Relaxed structures from a DFT study of Al(CH3CH(CH2)CH3)2 adsorbed on Al-terminated Al3Ta(110)

They can include metastable forms and reference structures, such as a clean host or a free molecule. Learned potentials proposed many of the starting structures, and made any amorphous part.

A slab (Al67C8H18Ta18), relaxed in rev-vdW-DF2 with the first 48 atoms held:
111
Lattice="10.8783 0 0 -2.7196 12.8247 0 0 0 27.5" pbc="T T F"
Al 1.36 2.138 6
Al 4.079 2.138 6
Al 6.799 2.138 6
Al 9.518 2.138 6
Al -1.36 6.412 6
Al 1.36 6.412 6
Al 4.079 6.412 6
Al 6.799 6.412 6
Al -1.36 10.687 6
Al 1.36 10.687 6
Al 4.079 10.687 6
Al 6.799 10.687 6
Al 0 0 7.36
Ta 2.72 0 7.36
Al 5.439 0 7.36
Ta 8.159 0 7.36
Ta 0 4.275 7.36
Al 2.72 4.275 7.36
Ta 5.439 4.275 7.36
Al 8.159 4.275 7.36
Al 0 8.55 7.36
Ta 2.72 8.55 7.36
Al 5.439 8.55 7.36
Ta 8.159 8.55 7.36
Al 1.36 2.138 8.72
Al 4.079 2.138 8.72
Al 6.799 2.138 8.72
Al 9.518 2.138 8.72
Al -1.36 6.412 8.72
Al 1.36 6.412 8.72
Al 4.079 6.412 8.72
Al 6.799 6.412 8.72
Al -1.36 10.687 8.72
Al 1.36 10.687 8.72
Al 4.079 10.687 8.72
Al 6.799 10.687 8.72
Ta 0 0 10.079
Al 2.72 0 10.079
Ta 5.439 0 10.079
Al 8.159 0 10.079
Al 0 4.275 10.079
Ta 2.72 4.275 10.079
Al 5.439 4.275 10.079
Ta 8.159 4.275 10.079
Ta 0 8.55 10.079
Al 2.72 8.55 10.079
Ta 5.439 8.55 10.079
Al 8.159 8.55 10.079
Al 1.36 2.14 11.411
Al 4.079 2.139 11.415
Al 6.798 2.134 11.417
Al 9.517 2.14 11.391
Al -1.36 6.412 11.413
Al 1.359 6.412 11.412
Al 4.079 6.414 11.415
Al 6.798 6.412 11.418
Al -1.358 10.685 11.41
Al 1.361 10.684 11.402
Al 4.083 10.685 11.409
Al 6.797 10.693 11.413
Ta 2.72 0.001 12.776
Ta 8.159 0.003 12.813
Ta 0.003 4.279 12.788
Ta 5.436 4.277 12.79
Ta 8.16 8.548 12.784
Ta 2.715 8.553 12.791
Al 0.012 -0.001 12.979
Al 2.722 4.278 13.009
Al 8.158 4.281 13.021
Al -0.006 8.541 13.001
Al 5.437 8.55 13.029
Al 2.709 12.815 12.978
Al 1.37 2.138 14.046
Al 9.546 2.157 14.009
Al -1.352 10.691 14.049
Al 1.336 10.678 14.022
Al 6.832 10.655 14.037
Al 4.073 2.132 14.057
Al 6.774 2.155 14.052
Al 1.362 6.417 14.053
Al 4.081 6.416 14.058
Al 6.799 6.413 14.058
Al 9.517 6.412 14.057
Al 4.05 10.671 14.08
Al 5.338 12.653 15.609
H 0.25 0.018 16.019
H 2.133 12.449 16.129
H 3.747 10.46 16.31
C 3.998 11.492 16.65
H 9.363 1.796 16.674
C 9.291 0.716 16.926
C 10.713 0.136 17.043
H 7.329 10.87 17.139
C 2.679 12.18 17.057
H 6.245 1.375 17.236
H 0.814 2.068 17.329
H 1.56 10.317 17.299
H 4.606 11.285 17.556
H -1.896 11.134 17.732
C 7.973 11.575 17.693
H 1.803 0.677 17.84
C 5.65 0.655 17.825
C 0.775 1.075 17.805
H 8.808 0.696 17.923
C 1.781 11.237 17.865
H 4.701 1.152 18.082
H 0.821 11.714 18.122
H 7.59 11.636 18.726
H 6.197 0.459 18.762
H 0.427 1.216 18.842
H 2.276 10.94 18.803

A slab (Al67C8H18Ta18), relaxed in rev-vdW-DF2 with the first 48 atoms held:
111
Lattice="10.8783 0 0 -2.7196 12.8247 0 0 0 27.5" pbc="T T F"
Al 1.36 2.138 6
Al 4.079 2.138 6
Al 6.799 2.138 6
Al 9.518 2.138 6
Al -1.36 6.412 6
Al 1.36 6.412 6
Al 4.079 6.412 6
Al 6.799 6.412 6
Al -1.36 10.687 6
Al 1.36 10.687 6
Al 4.079 10.687 6
Al 6.799 10.687 6
Al 0 0 7.36
Ta 2.72 0 7.36
Al 5.439 0 7.36
Ta 8.159 0 7.36
Ta 0 4.275 7.36
Al 2.72 4.275 7.36
Ta 5.439 4.275 7.36
Al 8.159 4.275 7.36
Al 0 8.55 7.36
Ta 2.72 8.55 7.36
Al 5.439 8.55 7.36
Ta 8.159 8.55 7.36
Al 1.36 2.138 8.72
Al 4.079 2.138 8.72
Al 6.799 2.138 8.72
Al 9.518 2.138 8.72
Al -1.36 6.412 8.72
Al 1.36 6.412 8.72
Al 4.079 6.412 8.72
Al 6.799 6.412 8.72
Al -1.36 10.687 8.72
Al 1.36 10.687 8.72
Al 4.079 10.687 8.72
Al 6.799 10.687 8.72
Ta 0 0 10.079
Al 2.72 0 10.079
Ta 5.439 0 10.079
Al 8.159 0 10.079
Al 0 4.275 10.079
Ta 2.72 4.275 10.079
Al 5.439 4.275 10.079
Ta 8.159 4.275 10.079
Ta 0 8.55 10.079
Al 2.72 8.55 10.079
Ta 5.439 8.55 10.079
Al 8.159 8.55 10.079
Al 1.359 2.141 11.403
Al 4.077 2.14 11.41
Al 6.8 2.132 11.412
Al 9.515 2.14 11.406
Al -1.359 6.411 11.415
Al 1.36 6.412 11.413
Al 4.079 6.413 11.413
Al 6.8 6.413 11.418
Al -1.359 10.685 11.414
Al 1.36 10.685 11.412
Al 4.081 10.684 11.391
Al 6.8 10.691 11.417
Ta 2.72 -0.001 12.776
Ta 0.004 4.272 12.791
Ta 5.438 4.277 12.784
Ta 2.717 8.546 12.789
Ta 8.162 8.548 12.789
Ta 5.44 12.823 12.813
Al 0.011 0.008 12.978
Al 5.428 0 12.98
Al 2.725 4.283 13.002
Al 8.16 4.276 13.027
Al -0.002 8.547 13.009
Al 5.441 8.544 13.022
Al 1.383 2.145 14.024
Al 4.072 2.134 14.049
Al 6.766 2.169 14.036
Al 1.351 10.687 14.047
Al 4.053 10.668 14.011
Al 9.547 2.153 14.07
Al 1.358 6.408 14.053
Al 4.081 6.413 14.057
Al 6.799 6.412 14.059
Al 9.517 6.409 14.058
Al -1.353 10.693 14.057
Al 6.825 10.668 14.051
Al 8.256 0.156 15.613
H 2.448 12.821 16.039
H 0.582 0.359 16.122
H 9.833 2.332 16.326
H 4.185 11.015 16.648
C 9.594 1.298 16.669
C 4.287 12.09 16.914
C 0.042 0.617 17.058
H 6.306 1.952 17.134
C 2.88 12.699 17.055
H 7.366 11.418 17.232
H 1.157 2.483 17.303
H 1.867 10.787 17.363
H 8.996 1.498 17.584
C 5.658 1.261 17.702
H 4.66 1.722 17.761
C 1.936 11.78 17.837
C 7.964 12.136 17.82
C 0.944 1.558 17.864
H 4.779 12.082 17.908
H 0.918 12.2 17.893
H 1.906 1.082 18.111
H -1.962 11.641 18.066
H 6.062 1.193 18.726
H 0.455 1.847 18.809
H 7.425 12.325 18.764
H 2.302 11.632 18.867

A slab (Al67C8H18Ta18), relaxed in rev-vdW-DF2 with the first 48 atoms held:
111
Lattice="10.8783 0 0 -2.7196 12.8247 0 0 0 27.5" pbc="T T F"
Al 1.36 2.138 6
Al 4.079 2.138 6
Al 6.799 2.138 6
Al 9.518 2.138 6
Al -1.36 6.412 6
Al 1.36 6.412 6
Al 4.079 6.412 6
Al 6.799 6.412 6
Al -1.36 10.687 6
Al 1.36 10.687 6
Al 4.079 10.687 6
Al 6.799 10.687 6
Al 0 0 7.36
Ta 2.72 0 7.36
Al 5.439 0 7.36
Ta 8.159 0 7.36
Ta 0 4.275 7.36
Al 2.72 4.275 7.36
Ta 5.439 4.275 7.36
Al 8.159 4.275 7.36
Al 0 8.55 7.36
Ta 2.72 8.55 7.36
Al 5.439 8.55 7.36
Ta 8.159 8.55 7.36
Al 1.36 2.138 8.72
Al 4.079 2.138 8.72
Al 6.799 2.138 8.72
Al 9.518 2.138 8.72
Al -1.36 6.412 8.72
Al 1.36 6.412 8.72
Al 4.079 6.412 8.72
Al 6.799 6.412 8.72
Al -1.36 10.687 8.72
Al 1.36 10.687 8.72
Al 4.079 10.687 8.72
Al 6.799 10.687 8.72
Ta 0 0 10.079
Al 2.72 0 10.079
Ta 5.439 0 10.079
Al 8.159 0 10.079
Al 0 4.275 10.079
Ta 2.72 4.275 10.079
Al 5.439 4.275 10.079
Ta 8.159 4.275 10.079
Ta 0 8.55 10.079
Al 2.72 8.55 10.079
Ta 5.439 8.55 10.079
Al 8.159 8.55 10.079
Al 1.355 2.146 11.403
Al 4.084 2.134 11.405
Al 6.805 2.132 11.389
Al -1.359 6.408 11.416
Al 1.359 6.413 11.4
Al 4.086 6.417 11.407
Al 6.805 6.412 11.417
Al -1.361 10.687 11.414
Al 1.361 10.685 11.41
Al 4.079 10.687 11.411
Al 6.8 10.689 11.413
Al 9.521 2.134 11.484
Ta 8.141 0 12.763
Ta 0.016 4.274 12.817
Ta 5.45 4.272 12.779
Ta 2.728 8.558 12.782
Ta 8.159 8.556 12.789
Ta 0.003 12.817 12.77
Al 10.858 0.021 13.008
Al 8.17 4.223 13.019
Al 2.752 4.274 12.958
Al -0.004 8.576 13.004
Al 5.446 8.557 13.012
Al 2.71 12.804 12.988
Al 1.42 2.063 14.02
Al 4.093 2.13 14.045
Al 6.769 2.099 14.002
Al 4.104 6.415 14.046
Al 1.397 6.493 14.014
Al 4.088 10.703 14.049
Al 6.803 6.404 14.056
Al 9.498 6.451 14.052
Al -1.361 10.695 14.054
Al 1.361 10.687 14.057
Al 6.794 10.706 14.054
Al 9.482 2.049 14.351
Al 0.383 4.237 15.406
H 7.936 4.18 16.209
H 3.346 4.184 16.279
H 7.222 1.75 16.361
C 9.384 1.826 16.384
H 9.58 0.737 16.46
C 8.028 2.149 17.029
H 10.181 2.298 16.985
H 1.977 2.094 17.057
C 7.8 3.655 17.171
C 3.292 4.546 17.323
C 0.757 4.647 17.323
H 3.346 5.647 17.298
H 0.796 5.752 17.37
H 6.781 3.877 17.526
H 4.189 4.174 17.843
H 8.509 4.086 17.897
H -0.147 4.358 17.888
C 2.011 4.062 18
C 1.977 2.535 18.071
H 7.945 0.352 18.268
C 7.847 1.442 18.377
H 2.861 2.144 18.599
H 1.079 2.17 18.593
H 6.859 1.658 18.815
H 2.025 4.44 19.042
H 8.616 1.78 19.092

A slab (Al67C8H18Ta18), relaxed in rev-vdW-DF2 with the first 48 atoms held:
111
Lattice="10.8783 0 0 -2.7196 12.8247 0 0 0 27.5" pbc="T T F"
Al 1.36 2.138 6
Al 4.079 2.138 6
Al 6.799 2.138 6
Al 9.518 2.138 6
Al -1.36 6.412 6
Al 1.36 6.412 6
Al 4.079 6.412 6
Al 6.799 6.412 6
Al -1.36 10.687 6
Al 1.36 10.687 6
Al 4.079 10.687 6
Al 6.799 10.687 6
Al 0 0 7.36
Ta 2.72 0 7.36
Al 5.439 0 7.36
Ta 8.159 0 7.36
Ta 0 4.275 7.36
Al 2.72 4.275 7.36
Ta 5.439 4.275 7.36
Al 8.159 4.275 7.36
Al 0 8.55 7.36
Ta 2.72 8.55 7.36
Al 5.439 8.55 7.36
Ta 8.159 8.55 7.36
Al 1.36 2.138 8.72
Al 4.079 2.138 8.72
Al 6.799 2.138 8.72
Al 9.518 2.138 8.72
Al -1.36 6.412 8.72
Al 1.36 6.412 8.72
Al 4.079 6.412 8.72
Al 6.799 6.412 8.72
Al -1.36 10.687 8.72
Al 1.36 10.687 8.72
Al 4.079 10.687 8.72
Al 6.799 10.687 8.72
Ta 0 0 10.079
Al 2.72 0 10.079
Ta 5.439 0 10.079
Al 8.159 0 10.079
Al 0 4.275 10.079
Ta 2.72 4.275 10.079
Al 5.439 4.275 10.079
Ta 8.159 4.275 10.079
Ta 0 8.55 10.079
Al 2.72 8.55 10.079
Ta 5.439 8.55 10.079
Al 8.159 8.55 10.079
Al 1.357 2.141 11.414
Al 4.08 2.136 11.413
Al 6.799 2.136 11.412
Al 9.521 2.135 11.4
Al -1.36 6.411 11.41
Al 1.356 6.413 11.398
Al 4.08 6.414 11.411
Al 6.797 6.414 11.411
Al -1.36 10.687 11.416
Al 1.361 10.688 11.413
Al 4.079 10.687 11.412
Al 6.798 10.687 11.413
Ta -0.002 4.276 12.815
Ta 5.437 4.277 12.779
Ta 8.156 8.55 12.789
Ta 2.721 8.552 12.79
Ta 0.002 12.822 12.783
Ta 5.437 12.823 12.791
Al 2.727 4.273 12.977
Al 8.148 4.272 12.987
Al -0.002 8.557 13.017
Al 5.439 8.554 13.006
Al 2.716 12.822 13.008
Al 8.159 12.815 13.017
Al 1.391 2.096 14.043
Al 6.783 2.136 14.044
Al 9.492 2.118 14.035
Al 1.381 6.433 14.021
Al 4.088 6.413 14.046
Al 6.789 6.412 14.046
Al 9.497 6.432 14.039
Al 4.087 2.141 14.055
Al -1.358 10.686 14.058
Al 1.358 10.686 14.056
Al 4.078 10.688 14.052
Al 6.8 10.688 14.056
Al 0.103 4.155 15.665
H 7.855 4.64 16.065
H 2.597 4.709 16.213
H 9.091 2.464 16.491
C 9.483 3.448 16.831
C 1.654 4.768 16.796
H 1.513 5.847 17.016
C 8.289 4.39 17.057
H 9.502 6.223 17.109
H 1.339 2.038 17.337
H 3.075 2.421 17.295
H 6.818 2.809 17.39
C 8.739 5.698 17.714
H 9.952 3.218 17.81
C 2.153 2.538 17.891
C 7.179 3.729 17.878
H 7.897 6.394 17.851
H 6.316 4.402 18.006
C 1.858 4.02 18.128
H 3.933 4.61 18.404
H 0.924 4.094 18.717
H 9.184 5.502 18.704
H 2.293 1.994 18.838
H 7.548 3.453 18.88
C 2.979 4.66 18.954
H 2.766 5.72 19.159
H 3.118 4.146 19.919

A slab (Al67C8H18Ta18), relaxed in rev-vdW-DF2 with the first 48 atoms held:
111
Lattice="10.8783 0 0 -2.7196 12.8247 0 0 0 27.5" pbc="T T F"
Al 1.36 2.138 6
Al 4.079 2.138 6
Al 6.799 2.138 6
Al 9.518 2.138 6
Al -1.36 6.412 6
Al 1.36 6.412 6
Al 4.079 6.412 6
Al 6.799 6.412 6
Al -1.36 10.687 6
Al 1.36 10.687 6
Al 4.079 10.687 6
Al 6.799 10.687 6
Al 0 0 7.36
Ta 2.72 0 7.36
Al 5.439 0 7.36
Ta 8.159 0 7.36
Ta 0 4.275 7.36
Al 2.72 4.275 7.36
Ta 5.439 4.275 7.36
Al 8.159 4.275 7.36
Al 0 8.55 7.36
Ta 2.72 8.55 7.36
Al 5.439 8.55 7.36
Ta 8.159 8.55 7.36
Al 1.36 2.138 8.72
Al 4.079 2.138 8.72
Al 6.799 2.138 8.72
Al 9.518 2.138 8.72
Al -1.36 6.412 8.72
Al 1.36 6.412 8.72
Al 4.079 6.412 8.72
Al 6.799 6.412 8.72
Al -1.36 10.687 8.72
Al 1.36 10.687 8.72
Al 4.079 10.687 8.72
Al 6.799 10.687 8.72
Ta 0 0 10.079
Al 2.72 0 10.079
Ta 5.439 0 10.079
Al 8.159 0 10.079
Al 0 4.275 10.079
Ta 2.72 4.275 10.079
Al 5.439 4.275 10.079
Ta 8.159 4.275 10.079
Ta 0 8.55 10.079
Al 2.72 8.55 10.079
Ta 5.439 8.55 10.079
Al 8.159 8.55 10.079
Al 1.361 2.138 11.413
Al 4.079 2.137 11.412
Al 6.797 2.136 11.413
Al 9.518 2.138 11.416
Al -1.36 6.414 11.408
Al 1.361 6.41 11.41
Al 4.079 6.411 11.412
Al 6.802 6.412 11.4
Al -1.363 10.69 11.4
Al 1.36 10.689 11.413
Al 4.079 10.688 11.412
Al 6.802 10.684 11.413
Ta 2.721 0.002 12.791
Ta 8.156 0.003 12.783
Ta 0.002 4.276 12.789
Ta 5.436 4.272 12.791
Ta 2.72 8.548 12.779
Ta 8.159 8.549 12.815
Al -0.001 0.012 13.016
Al 5.441 0.002 13.008
Al 2.719 4.27 13.006
Al 8.159 4.267 13.017
Al 0.009 8.553 12.987
Al 5.431 8.552 12.977
Al -1.341 6.391 14.035
Al 1.369 6.412 14.043
Al 4.07 6.413 14.048
Al 6.775 6.392 14.026
Al -1.336 10.709 14.033
Al 1.374 10.687 14.047
Al 6.768 10.728 14.042
Al 1.358 2.138 14.056
Al 4.079 2.137 14.052
Al 6.8 2.138 14.056
Al 9.516 2.138 14.058
Al 4.07 10.684 14.053
Al 8.037 8.658 15.673
H 0.257 8.013 16.087
H 5.507 8.233 16.199
H -0.877 10.231 16.526
C 6.441 8.14 16.791
C -1.318 9.267 16.858
H 6.527 7.061 17.035
H 9.405 6.489 17.077
C -0.175 8.263 17.08
H 5.185 10.598 17.226
H 6.944 10.852 17.296
H 1.368 9.762 17.456
C -0.696 6.966 17.703
H 0.109 6.227 17.84
H -1.779 9.505 17.839
C 6.086 10.421 17.841
C 0.958 8.852 17.924
H 1.784 8.133 18.047
C 6.268 8.926 18.106
H 4.151 8.493 18.356
H -1.149 7.165 18.689
H 7.184 8.796 18.713
H 5.968 10.989 18.777
C 5.09 8.384 18.923
H 0.592 9.126 18.928
H 5.223 7.315 19.149
H 4.973 8.923 19.877
